Relaxed point defects in Tl2Pt2O7 (Fd-3m)

Each is one defect in a periodic cell, named by the atoms that it adds and removes. Nearby atoms may have rearranged, and its site needn't be the most stable one. Unless it was free, the lattice is the bulk crystal's, which may come from another functional.

One O vacancy (O55Pt16Tl16), relaxed in r2SCAN:
87
Lattice="0 10.188 0 -10.188 0 0 0 0 10.188" pbc="T T T"
Tl -10.127 0.061 0.061
Tl -7.702 2.486 0.061
O -1.282 3.829 0.847
O -6.359 8.906 0.847
O -5.937 1.274 1.274
O -1.704 1.274 1.274
O -3.821 3.409 1.274
O -8.915 4.251 1.274
O -6.779 6.368 1.274
O -3.821 6.368 1.274
O -0.862 6.368 1.274
O -8.915 8.484 1.274
O -3.821 9.326 1.274
O -6.359 3.829 1.7
O -1.282 8.906 1.7
Tl -7.702 0.061 2.486
Tl -10.127 2.486 2.486
Pt -5.091 2.55 2.55
Pt -7.638 5.097 2.55
Tl -2.538 5.085 2.549
Tl -5.103 7.65 2.549
Pt -0.003 7.638 2.55
Pt -2.55 10.185 2.55
O -3.821 1.274 3.409
O -8.915 6.368 3.409
O -1.282 0.847 3.829
O -6.359 1.7 3.829
O -8.488 3.829 3.829
O -4.228 3.822 3.822
O -1.246 3.793 3.793
O -6.366 5.96 3.822
O -1.275 6.775 3.822
O -9.341 8.906 3.829
O -6.395 8.942 3.793
O -3.413 8.913 3.822
O -3.821 6.368 4.233
O -8.915 1.274 4.251
Pt -7.638 2.55 5.097
Tl -2.538 2.549 5.085
Pt -5.093 5.095 5.095
Tl -0.002 5.085 5.085
Tl -7.639 7.65 5.085
Pt -2.548 7.64 5.095
Tl -5.103 10.186 5.085
Pt -0.003 10.185 5.097
O -6.366 3.822 5.96
O -1.275 8.913 5.96
O -6.779 1.274 6.368
O -3.821 1.274 6.368
O -0.862 1.274 6.368
O -8.915 3.409 6.368
O -3.821 4.233 6.368
O -8.915 6.368 6.368
O -5.955 6.368 6.368
O -1.686 6.368 6.368
O -3.821 8.502 6.368
O -8.915 9.326 6.368
O -1.275 3.822 6.775
O -6.366 8.913 6.775
Tl -5.103 2.549 7.65
Pt -0.003 2.55 7.638
Tl -7.639 5.085 7.65
Pt -2.548 5.095 7.64
Pt -5.093 7.64 7.64
Tl -0.002 7.65 7.65
Pt -7.638 10.185 7.638
Tl -2.538 10.186 7.65
O -8.915 1.274 8.484
O -3.821 6.368 8.502
O -6.359 0.847 8.906
O -1.282 1.7 8.906
O -9.341 3.829 8.906
O -6.395 3.793 8.942
O -3.413 3.822 8.913
O -1.275 5.96 8.913
O -6.366 6.775 8.913
O -8.488 8.906 8.906
O -4.228 8.913 8.913
O -1.246 8.942 8.942
O -3.821 1.274 9.326
O -8.915 6.368 9.326
Pt -2.55 2.55 10.185
Tl -5.103 5.085 10.186
Pt -0.003 5.097 10.185
Pt -7.638 7.638 10.185
Tl -2.538 7.65 10.186
Pt -5.091 10.185 10.185
